Relaxed structures from a DFT study of interstitial H near the interface of amorphous HfO2 on amorphous InGaZn4O7

They can include metastable forms and reference structures, such as a clean host or a free molecule. Learned potentials proposed many of the starting structures, and made any amorphous part.

A periodic cell (Ga11HHf40In11O157Zn44, charge +1), relaxed in r2SCAN:
264
Lattice="11 0 0 0 11 0 0 0 26.5684" pbc="T T T"
O 4.375 8.631 0.152
O 10.941 7.119 0.545
O 2.955 6.48 0.649
In 1.45 2.513 0.863
O 6.767 8.975 0.909
O 9.707 9.495 0.865
Zn 7.333 7.114 1.117
Zn 0.146 10.784 1.059
O 6.17 5.555 1.31
Zn 5.894 1.805 1.434
O 1.28 4.482 1.483
Zn 2.852 8.368 1.46
O 1.858 9.971 1.47
O 5.162 10.99 1.523
In 7.984 10.516 1.586
O 10.843 1.57 2.03
Zn 4.419 6.013 1.965
Zn 3.316 0.063 2.159
Zn 10.165 7.927 2.177
O 7.787 1.446 2.315
O 2.615 1.86 2.485
Zn 5.532 9.145 2.505
O 5.381 3.259 2.569
O 8.892 4.129 2.675
Zn 6.916 4.373 2.694
Ga 9.287 2.365 2.78
O 8.42 7.262 2.781
O 4.236 7.803 2.872
Zn 1.463 5.182 3.228
O 3.444 5.426 3.611
O 0.108 6.519 3.648
O 7.043 9.959 3.575
Zn 0.976 1.846 3.723
In 3.727 3.22 3.74
O 10.257 9.184 3.904
O 3.994 10.58 4.006
In 9.043 5.713 4.119
Zn 5.791 0.249 4.373
O 1.712 3.531 4.446
Zn 8.205 8.687 4.439
O 9.953 1.885 4.518
O 7.086 4.889 4.62
Ga 3.624 7.055 4.595
O 2.191 8.358 4.573
Zn 10.137 10.947 4.714
Ga 0.402 7.967 4.763
O 5.029 2.07 5.028
O 1.272 0.303 5.091
Ga 2.74 10.036 5.168
Zn 6.364 3.372 5.472
O 8.275 7.205 5.668
O 5.05 7.389 5.709
Zn 1.047 4.695 5.921
O 10.05 4.968 5.862
Zn 9.562 3.075 6.105
Zn 6.528 6.152 6.089
O 8.898 10.408 6.106
O 2.375 6.096 6.275
O 6.012 10.858 6.377
Ga 1.188 1.357 6.639
O 0.092 7.949 6.571
O 7.768 2.433 6.735
Zn 5.374 8.998 6.724
Zn 4.676 1.313 6.764
Ga 7.691 0.516 6.932
O 0.459 2.998 6.928
O 5.355 4.513 6.881
O 3.302 9.504 6.884
In 9.473 6.581 7.319
O 2.857 1.145 7.405
Zn 10.193 9.574 7.358
Zn 3.711 5.303 7.474
Zn 1.99 7.665 7.545
O 0.128 0.289 7.712
O 7.64 5.529 7.968
O 6.357 8.353 8.331
In 6.595 3.656 8.409
O 5.237 2.027 8.502
Ga 2.669 10.468 8.464
O 7.711 0.282 8.748
Zn 0.65 3.896 8.713
O 10.707 5.59 8.728
O 9.411 8.399 8.75
O 3.505 6.899 8.844
O 2.612 4.153 8.892
O 1.488 9.08 8.853
Zn 3.326 2.365 9.207
Ga 0.25 0.936 9.439
Zn 4.635 8.371 9.415
Zn 5.756 0.551 9.613
In 6.735 6.47 9.585
O 4.207 10.263 9.594
O 2.052 0.784 9.838
O 10.669 2.606 9.797
In 7.714 9.354 9.786
O 5.356 4.905 10.043
In 10.955 8.948 10.299
Zn 8.274 1.363 10.42
O 7.37 3.125 10.405
In 3.302 5.517 10.446
O 10.123 10.889 10.392
Ga 10.285 5.926 10.457
O 6.051 8.012 10.833
O 8.431 6.134 10.865
O 4.079 2.109 11.049
O 0.523 7.123 11.104
O 6.907 10.994 11.093
Zn 5.577 3.366 11.366
O 8.937 8.883 11.493
In 3.342 10.991 11.522
Zn 8.41 4.281 11.62
Zn 10.753 2.632 11.75
O 10.41 4.558 11.712
O 1.609 9.793 11.935
O 2.289 4.61 12.082
O 3.719 6.894 12.11
Zn 2.065 7.946 12.177
Zn 9.424 10.637 12.239
O 9.074 1.606 12.297
Zn 2.733 2.683 12.386
Zn 8.317 7.387 12.516
Ga 5.181 7.957 12.532
O 4.722 9.745 12.614
O 1.007 1.833 12.946
Zn 6.388 10.799 12.937
Zn 0.557 5.436 13.057
O 5.144 4.013 13.185
O 6.56 7.063 13.403
O 3.687 0.948 13.465
O 8.167 4.126 13.549
Zn 3.483 5.128 13.622
Zn 1.072 10.858 13.667
O 6.536 1.618 13.798
O 1.406 7.084 13.793
Ga 8.261 2.295 13.859
O 9.533 6.672 13.882
O 10.23 9.966 13.863
Zn 6.482 5.125 13.95
Zn 10.742 8.112 14.325
O 7.178 9.613 14.299
O 2.916 3.231 14.41
O 10.899 4.283 14.635
Zn 4.094 10.259 14.607
Hf 4.783 2.231 14.668
O 4.534 8.214 14.787
Hf 1.087 2.681 14.946
O 2.199 9.717 14.883
O 9.329 1.538 15.169
Hf 9.25 5.279 15.346
Hf 2.555 7.736 15.413
Hf 8.794 10.35 15.364
O 3.245 5.787 15.492
Hf 6.578 7.936 15.489
O 0.985 0.838 15.562
O 7.22 5.92 15.621
O 4.783 0.67 16.015
O 5.046 3.735 16.061
O 8.508 8.364 16.103
O 8.165 3.74 16.191
H 4.653 6.296 16.23
O 0.639 7.926 16.152
O 7.557 0.437 16.557
O 10.272 10.005 16.625
O 1.735 3.283 16.798
Hf 1.313 10.302 16.869
O 5.28 6.55 16.958
O 9.795 6.033 17.136
O 5.879 9.043 17.079
Hf 8.737 2.062 17.202
Hf 3.305 4.518 17.166
O 2.865 8.784 17.214
Hf 6.588 4.597 17.37
Hf 10.123 8.033 17.494
Hf 5.852 0.048 17.676
O 10.203 3.508 18.041
O 1.929 0.724 18.078
O 10.132 1.025 18.297
O 7.213 2.802 18.298
O 2.943 6.191 18.265
Hf 4.371 7.974 18.279
Hf 0.856 2.302 18.532
O 4.849 4.23 18.5
O 7.619 5.725 18.681
O 0.322 9.423 18.662
O 8.74 8.659 18.907
O 7.458 0.242 19.037
O 4.661 9.896 18.969
O 5.077 1.482 19.223
O 2.297 3.797 19.182
Hf 9.503 5.091 19.174
O 0.297 6.895 19.314
Hf 9.348 10.593 19.578
O 5.646 7.429 19.816
Hf 4.166 3.226 20.119
Hf 1.831 5.684 20.054
Hf 7.179 1.961 20.326
O 8.62 3.615 20.349
Hf 7.649 7.743 20.329
Hf 1.062 8.775 20.378
O 0.603 2.009 20.532
O 2.822 7.605 20.463
O 2.373 10.325 20.564
Hf 4.327 10.988 20.576
O 10.92 4.686 20.707
O 8.961 1.111 20.848
O 8.949 6.403 20.893
O 5.885 3.416 21.102
O 10.863 10.35 21.062
O 3.304 1.676 21.204
O 3.551 5.009 21.16
O 8.342 9.516 21.285
O 6.133 0.529 21.457
Hf 9.971 2.74 21.581
Hf 4.678 7.394 21.666
Hf 1.55 0.712 21.853
O 4.683 9.454 21.896
O 10.919 8.003 22.065
O 6.681 8.005 22.178
O 1.402 5.997 22.259
Hf 10.206 5.906 22.436
O 5.708 5.886 22.629
O 7.85 2.55 22.653
Hf 6.545 10.062 22.768
O 10.815 1.17 22.95
Hf 9.859 9.884 22.86
O 1.735 3.316 22.99
Hf 6.534 4.083 22.965
O 1.631 9.732 23.008
Hf 2.966 4.733 23.136
O 10.285 3.966 23.188
O 3.528 7.288 23.332
O 8.254 5.514 23.404
Hf 1.492 7.725 23.488
O 4.611 3.498 23.624
O 8.258 10.914 23.553
O 2.326 1.021 23.792
O 8.787 8.307 23.805
Hf 7.086 7.082 24.108
O 5.71 0.584 24.231
Hf 0.539 2.489 24.492
O 10.917 6.724 24.461
O 5.994 8.88 24.52
Hf 7.744 1.527 24.671
O 10.775 9.663 24.731
O 2.426 5.713 24.848
Hf 4.041 1.91 24.858
Zn 9.135 4.168 24.891
O 7.18 3.604 24.957
Hf 1.828 10.448 25.017
O 9.532 2.115 25.098
O 5.569 6.115 25.245
O 2.139 8.43 25.291
Hf 3.897 7.192 25.469
O 2.393 2.922 25.615
O 10.976 4.119 25.734
Hf 9.823 8.102 25.65
O 3.648 0.048 25.766
O 8.17 6.984 25.91
O 0.793 0.891 26.053
Hf 5.54 10.198 26.081
O 7.282 0.393 26.315
Zn 5.905 4.412 26.266
O 5.131 2.602 26.361
Hf 1.087 5.645 26.418

A periodic cell (Ga11HHf40In11O157Zn44, charge -1), relaxed in r2SCAN:
264
Lattice="11 0 0 0 11 0 0 0 26.5684" pbc="T T T"
O 4.403 8.603 0.143
O 10.957 7.105 0.554
O 2.957 6.474 0.677
In 1.458 2.505 0.848
O 6.787 8.958 0.909
O 9.727 9.485 0.866
Zn 7.352 7.096 1.104
Zn 0.168 10.767 1.052
O 6.184 5.538 1.318
Zn 5.914 1.781 1.419
O 1.294 4.469 1.485
Zn 2.871 8.358 1.454
O 1.869 9.951 1.511
O 5.177 10.967 1.519
In 8.002 10.501 1.58
O 10.86 1.559 2.031
Zn 4.439 6.016 1.971
Zn 3.336 0.058 2.146
Zn 10.173 7.92 2.171
O 7.81 1.43 2.317
O 2.63 1.855 2.475
Zn 5.549 9.135 2.493
O 5.418 3.223 2.586
O 8.909 4.118 2.685
Zn 6.934 4.361 2.699
Ga 9.306 2.353 2.782
O 8.434 7.251 2.78
O 4.255 7.797 2.884
Zn 1.485 5.176 3.222
O 3.466 5.414 3.613
O 7.057 9.952 3.573
Zn 0.996 1.841 3.714
In 3.746 3.209 3.732
O 0.125 6.507 3.653
O 10.269 9.176 3.903
O 4 10.589 4.005
In 9.053 5.713 4.124
Zn 5.802 0.238 4.37
O 1.731 3.524 4.446
O 9.971 1.88 4.522
Zn 8.222 8.697 4.457
O 7.098 4.889 4.623
Ga 3.631 7.043 4.609
O 2.201 8.356 4.563
Zn 10.156 10.94 4.721
Ga 0.414 7.96 4.762
O 5.04 2.062 5.03
O 1.278 0.3 5.087
Ga 2.748 10.034 5.157
Zn 6.377 3.366 5.471
O 8.288 7.205 5.669
O 5.06 7.385 5.718
Zn 1.06 4.701 5.916
O 10.058 4.971 5.866
Zn 9.574 3.077 6.108
Zn 6.54 6.151 6.103
O 8.906 10.388 6.097
O 2.395 6.105 6.251
O 6.023 10.848 6.371
Ga 1.192 1.367 6.631
O 0.105 7.946 6.568
O 7.781 2.427 6.72
Zn 4.69 1.303 6.763
Zn 5.371 8.989 6.755
Ga 7.704 0.507 6.926
O 0.474 3.013 6.924
O 5.356 4.51 6.866
O 3.304 9.501 6.872
In 9.474 6.593 7.333
O 2.862 1.143 7.384
Zn 10.22 9.579 7.378
Zn 3.726 5.324 7.476
Zn 2.007 7.683 7.544
O 0.09 0.334 7.691
O 7.629 5.549 7.967
O 6.357 8.359 8.349
In 6.585 3.674 8.414
O 5.244 2.028 8.491
Ga 2.677 10.477 8.452
O 7.725 0.283 8.735
Zn 0.655 3.904 8.72
O 10.697 5.585 8.73
O 9.418 8.402 8.748
O 3.503 6.926 8.825
O 1.452 9.123 8.813
O 2.618 4.168 8.867
Zn 3.331 2.381 9.197
Ga 0.241 0.949 9.432
Zn 4.65 8.376 9.483
Zn 5.756 0.557 9.619
In 6.746 6.481 9.619
O 4.204 10.273 9.567
O 2.047 0.799 9.812
O 10.682 2.621 9.81
In 7.723 9.358 9.804
O 5.352 4.909 10.001
In 10.973 8.962 10.328
Zn 8.286 1.375 10.414
O 7.378 3.141 10.392
In 3.291 5.538 10.437
O 10.117 10.895 10.376
Ga 10.302 5.94 10.47
O 8.45 6.141 10.871
O 6.072 8.02 10.868
O 4.082 2.116 11.023
O 6.928 0.011 11.074
O 0.573 7.125 11.061
Zn 5.578 3.378 11.353
In 3.313 0.019 11.514
O 8.967 8.88 11.494
Zn 8.432 4.288 11.623
O 10.433 4.574 11.723
Zn 10.78 2.651 11.777
O 1.583 9.813 11.931
O 3.721 6.924 12.034
O 2.291 4.606 12.055
Zn 2.084 7.978 12.216
Zn 9.436 10.644 12.246
O 9.091 1.614 12.278
Zn 2.754 2.693 12.396
O 4.719 9.795 12.501
Zn 8.309 7.417 12.562
Ga 5.149 7.988 12.618
Zn 6.368 10.814 12.916
O 1.026 1.834 12.963
O 5.113 4.043 13.135
Zn 0.554 5.489 13.092
O 6.565 7.032 13.399
O 3.702 0.958 13.453
O 8.181 4.108 13.537
Zn 3.445 5.176 13.603
O 6.526 1.649 13.747
Zn 1.059 10.875 13.726
Ga 8.265 2.283 13.848
O 1.423 7.122 13.797
Zn 6.474 5.092 13.926
O 9.576 6.67 13.87
O 10.223 9.976 13.872
O 7.175 9.608 14.215
Zn 10.786 8.128 14.327
O 2.949 3.217 14.395
O 10.914 4.264 14.623
O 4.525 8.227 14.553
Zn 4.076 10.28 14.575
Hf 4.801 2.272 14.669
Hf 1.133 2.71 14.98
O 2.196 9.756 14.952
O 9.293 1.512 15.158
Hf 9.269 5.261 15.336
Hf 8.712 10.346 15.329
O 3.04 5.724 15.416
O 7.267 5.861 15.545
Hf 6.477 7.819 15.529
O 0.95 0.883 15.6
Hf 2.577 7.773 15.558
O 4.74 0.75 16.014
O 5.107 3.807 16.022
O 8.406 8.352 16.087
O 8.212 3.747 16.232
O 0.596 7.929 16.176
O 7.501 0.476 16.512
H 4.018 7.336 16.495
O 10.183 10.001 16.608
O 1.811 3.321 16.819
O 5.75 9.169 16.887
Hf 1.243 10.328 16.924
Hf 3.363 4.627 17.088
O 9.766 6.032 17.131
Hf 8.716 2.051 17.228
O 5.71 6.602 17.188
Hf 6.612 4.745 17.382
Hf 10.016 8.05 17.434
O 2.715 8.918 17.376
Hf 5.82 0.086 17.637
O 1.926 0.736 18.113
O 10.238 3.521 18.079
Hf 4.407 7.955 18.135
O 10.153 1.028 18.295
O 2.972 6.2 18.328
O 7.259 2.859 18.352
Hf 0.889 2.331 18.543
O 4.88 4.25 18.478
O 0.185 9.415 18.679
O 7.709 5.789 18.846
O 8.66 8.642 18.898
O 7.501 0.291 18.975
O 4.769 9.874 18.97
O 5.083 1.485 19.204
Hf 9.582 5.102 19.216
O 2.309 3.783 19.25
O 0.3 6.837 19.345
Hf 9.344 10.57 19.564
O 5.597 7.389 19.831
Hf 4.193 3.218 20.073
Hf 1.854 5.664 20.099
Hf 7.213 1.97 20.305
Hf 7.623 7.602 20.259
Hf 1.05 8.749 20.349
O 8.653 3.623 20.41
O 0.622 1.981 20.54
O 2.388 10.289 20.545
O 2.732 7.557 20.65
Hf 4.353 10.949 20.552
O 8.982 1.097 20.846
O 10.958 4.652 20.759
O 9.005 6.399 20.972
O 5.899 3.388 21.114
O 10.883 10.329 21.067
O 3.331 1.649 21.185
O 3.595 5.003 21.196
O 8.351 9.494 21.288
O 6.167 0.492 21.419
Hf 10.005 2.713 21.589
Hf 4.686 7.347 21.651
Hf 1.585 0.688 21.837
O 4.704 9.42 21.891
O 6.706 7.952 22.15
O 10.975 7.979 22.064
O 1.412 5.921 22.335
Hf 10.235 5.876 22.485
O 7.867 2.503 22.688
O 5.754 5.854 22.651
Hf 6.6 10.003 22.689
Hf 9.872 9.842 22.833
O 10.846 1.131 22.96
O 1.756 3.259 22.979
Hf 6.551 4.038 22.974
O 1.682 9.716 23.013
Hf 2.982 4.682 23.149
O 10.313 3.915 23.222
O 3.577 7.243 23.374
Hf 1.557 7.709 23.45
O 8.283 5.452 23.458
O 4.637 3.463 23.641
O 8.276 10.851 23.571
O 2.357 0.992 23.794
O 8.847 8.224 23.771
Hf 7.109 7.049 24.083
O 5.724 0.584 24.243
Hf 0.554 2.455 24.485
O 10.983 6.704 24.486
O 6.065 8.871 24.501
Hf 7.766 1.485 24.652
O 10.788 9.648 24.723
Hf 4.064 1.869 24.856
Zn 9.142 4.116 24.909
O 2.487 5.639 24.892
O 7.182 3.551 24.984
Hf 1.844 10.416 25.003
O 9.551 2.075 25.118
O 5.604 6.1 25.264
O 2.156 8.395 25.286
Hf 3.915 7.145 25.481
O 2.4 2.887 25.604
Hf 9.859 8.076 25.632
O 3.666 0.005 25.769
O 10.991 4.088 25.758
O 8.194 6.986 25.909
O 0.818 0.858 26.06
Hf 5.568 10.168 26.052
O 7.285 0.381 26.326
Zn 5.908 4.385 26.267
O 5.1 2.595 26.39
Hf 1.099 5.63 26.408

A periodic cell (Ga11HHf40In11O157Zn44, charge -1), relaxed in r2SCAN:
264
Lattice="11 0 0 0 11 0 0 0 26.5684" pbc="T T T"
O 4.391 8.581 0.138
O 10.949 7.092 0.573
O 2.941 6.444 0.667
In 1.462 2.505 0.836
O 6.765 8.93 0.928
O 9.705 9.466 0.902
Zn 0.126 10.772 1.047
Zn 7.337 7.072 1.118
O 6.169 5.515 1.327
Zn 5.906 1.753 1.432
Zn 2.848 8.336 1.448
O 1.86 9.945 1.387
O 1.272 4.459 1.47
O 5.173 10.94 1.529
In 7.974 10.472 1.609
O 10.847 1.551 2.024
Zn 4.423 5.992 1.971
Zn 3.316 0.028 2.113
Zn 10.149 7.898 2.191
O 7.796 1.408 2.323
O 2.62 1.825 2.45
Zn 5.517 9.099 2.513
O 5.408 3.192 2.594
O 8.894 4.1 2.674
Zn 6.918 4.331 2.701
Ga 9.29 2.335 2.78
O 8.408 7.229 2.791
O 4.204 7.77 2.876
Zn 1.464 5.152 3.212
O 3.449 5.368 3.579
O 7.019 9.923 3.59
Zn 0.979 1.798 3.699
In 3.726 3.174 3.725
O 0.099 6.482 3.655
O 10.235 9.152 3.924
O 3.953 10.566 3.986
In 9.026 5.688 4.123
Zn 5.752 0.194 4.392
O 1.702 3.481 4.415
O 9.937 1.853 4.519
O 2.163 8.349 4.544
Zn 8.188 8.681 4.483
O 7.081 4.851 4.623
Ga 3.566 6.99 4.613
Zn 10.114 10.92 4.732
Ga 0.388 7.932 4.771
O 5.008 2.025 5.032
O 1.241 0.276 5.079
Ga 2.715 10.015 5.159
Zn 6.356 3.323 5.465
O 8.256 7.177 5.675
O 5.025 7.355 5.686
Zn 1.013 4.657 5.872
O 10.018 4.937 5.863
Zn 9.533 3.039 6.11
O 2.354 6.063 6.112
Zn 6.499 6.12 6.082
O 8.852 10.359 6.1
O 5.964 10.805 6.39
Ga 1.159 1.337 6.628
O 0.085 7.925 6.582
O 7.743 2.385 6.73
Zn 4.655 1.286 6.775
O 5.333 4.462 6.843
Zn 5.283 8.93 6.797
Ga 7.644 0.465 6.943
O 0.441 2.987 6.905
O 3.247 9.476 6.879
In 9.442 6.562 7.329
O 2.827 1.108 7.373
Zn 3.688 5.293 7.366
Zn 10.175 9.563 7.372
Zn 1.976 7.684 7.511
O 0.035 0.325 7.686
O 7.596 5.518 7.953
In 6.548 3.652 8.418
O 6.228 8.327 8.406
O 5.198 2.019 8.506
Ga 2.647 10.469 8.485
O 3.452 6.851 8.591
Zn 0.626 3.889 8.692
O 10.675 5.576 8.722
O 9.336 8.393 8.733
O 7.645 0.249 8.758
O 2.58 4.136 8.84
O 1.407 9.122 8.829
Zn 3.288 2.362 9.22
Ga 0.221 0.952 9.426
Zn 5.716 0.542 9.629
In 6.725 6.467 9.593
Zn 4.507 8.308 9.566
O 4.172 10.264 9.611
O 2.022 0.807 9.811
O 10.665 2.626 9.809
In 7.648 9.343 9.841
O 5.315 4.918 10.03
In 3.234 5.582 10.327
In 10.874 8.967 10.277
Zn 8.246 1.346 10.444
O 7.363 3.127 10.395
O 10.059 10.927 10.359
Ga 10.278 5.919 10.464
O 8.437 6.101 10.866
O 6.243 7.984 10.928
O 4.057 2.107 11.05
O 0.495 7.151 11.049
O 6.863 0.008 11.124
O 3.635 7.506 11.205
Zn 5.566 3.372 11.359
O 8.972 8.908 11.502
Zn 8.44 4.261 11.637
In 3.353 10.983 11.577
O 10.467 4.574 11.731
Zn 10.785 2.645 11.77
O 1.537 9.931 11.959
O 2.405 4.728 12.081
Zn 2.019 8.061 12.076
O 9.096 1.631 12.293
Zn 9.468 10.664 12.256
Zn 2.76 2.758 12.378
Zn 8.293 7.419 12.521
Ga 5.098 7.831 12.475
O 4.702 9.657 12.648
O 1.056 1.9 12.979
Zn 0.642 5.492 13.05
Zn 6.363 10.724 12.975
O 5.264 3.896 13.208
H 4.266 6.496 13.257
O 6.582 7.09 13.44
O 3.778 0.936 13.494
O 8.215 4.124 13.565
O 1.48 7.192 13.7
Zn 1.067 10.921 13.725
Zn 3.588 5.092 13.75
O 6.598 1.551 13.859
Ga 8.287 2.289 13.875
Zn 6.503 5.151 13.929
O 9.582 6.696 13.854
O 10.226 10.008 13.894
Zn 10.787 8.149 14.292
O 7.185 9.604 14.34
O 2.995 3.246 14.37
O 10.98 4.326 14.639
Hf 4.861 2.237 14.694
Zn 4.108 10.274 14.661
O 2.19 9.772 14.928
Hf 1.177 2.747 15.002
O 4.541 8.308 14.964
O 9.346 1.555 15.191
Hf 9.299 5.297 15.322
Hf 2.603 7.732 15.417
Hf 8.772 10.35 15.394
Hf 6.536 7.876 15.532
O 1.001 0.911 15.622
O 3.001 5.766 15.593
O 7.277 5.914 15.607
O 4.808 0.697 16.068
O 5.093 3.779 16.08
O 0.647 7.94 16.12
O 8.517 8.358 16.123
O 8.227 3.79 16.239
O 7.589 0.476 16.597
O 10.281 10.023 16.642
O 1.874 3.31 16.836
Hf 1.333 10.286 16.875
O 9.829 6.027 17.127
O 5.393 6.528 17.054
O 5.983 9.087 17.109
Hf 8.776 2.1 17.22
Hf 3.401 4.651 17.221
O 2.877 8.744 17.238
Hf 6.613 4.724 17.372
Hf 10.121 8.034 17.454
Hf 5.882 0.06 17.698
O 1.97 0.691 18.109
O 10.283 3.523 18.08
Hf 4.498 7.929 18.182
O 10.165 1.035 18.323
O 7.273 2.838 18.336
Hf 0.931 2.294 18.53
O 3.027 6.233 18.464
O 4.936 4.256 18.561
O 0.359 9.365 18.65
O 7.703 5.818 18.764
O 8.785 8.639 18.94
O 4.702 9.884 18.977
O 7.491 0.236 19.066
O 2.341 3.788 19.246
Hf 9.59 5.113 19.197
O 5.118 1.481 19.251
O 0.292 6.799 19.343
Hf 9.368 10.59 19.579
O 5.621 7.414 19.853
Hf 4.212 3.209 20.121
Hf 1.847 5.652 20.148
Hf 7.221 1.965 20.324
Hf 7.665 7.653 20.288
O 8.66 3.618 20.393
Hf 1.067 8.755 20.393
O 0.641 1.972 20.531
O 2.4 10.288 20.614
Hf 4.365 10.947 20.587
O 10.947 4.645 20.765
O 2.703 7.541 20.774
O 8.994 1.103 20.865
O 8.979 6.377 20.966
O 5.918 3.387 21.144
O 10.877 10.315 21.068
O 3.347 1.644 21.216
O 3.583 4.961 21.255
O 8.357 9.489 21.31
O 6.173 0.495 21.462
Hf 10.022 2.724 21.577
Hf 4.699 7.333 21.696
Hf 1.589 0.706 21.871
O 4.727 9.406 21.906
O 10.964 7.939 22.074
O 6.724 7.941 22.17
O 1.399 5.863 22.369
Hf 10.212 5.87 22.502
O 7.87 2.505 22.703
O 5.767 5.848 22.674
Hf 6.624 9.993 22.708
O 1.713 3.155 22.928
Hf 9.912 9.834 22.872
O 10.832 1.11 22.968
Hf 6.547 4.027 23.004
O 1.58 9.695 23.049
O 10.304 3.905 23.228
Hf 2.926 4.584 23.175
O 3.604 7.279 23.407
Hf 1.574 7.669 23.448
O 8.287 5.444 23.478
O 4.625 3.433 23.648
O 8.296 10.843 23.584
O 2.374 0.932 23.818
O 8.863 8.213 23.788
Hf 7.115 7.043 24.108
O 5.729 0.569 24.26
Hf 0.522 2.426 24.501
O 10.982 6.697 24.5
O 6.09 8.864 24.516
Hf 7.761 1.464 24.667
O 10.751 9.68 24.8
Hf 4.067 1.832 24.869
Zn 9.134 4.104 24.921
O 2.472 5.631 24.869
O 7.176 3.533 25.006
O 9.542 2.061 25.143
Hf 1.83 10.384 25.053
O 5.609 6.08 25.278
O 2.131 8.359 25.293
Hf 3.914 7.115 25.491
O 2.392 2.897 25.561
Hf 9.857 8.069 25.657
O 10.983 4.079 25.751
O 3.668 10.987 25.793
O 8.191 6.977 25.929
O 0.814 0.872 26.067
Hf 5.567 10.145 26.07
O 7.287 0.353 26.338
Zn 5.897 4.36 26.286
O 5.083 2.574 26.405
Hf 1.086 5.629 26.399
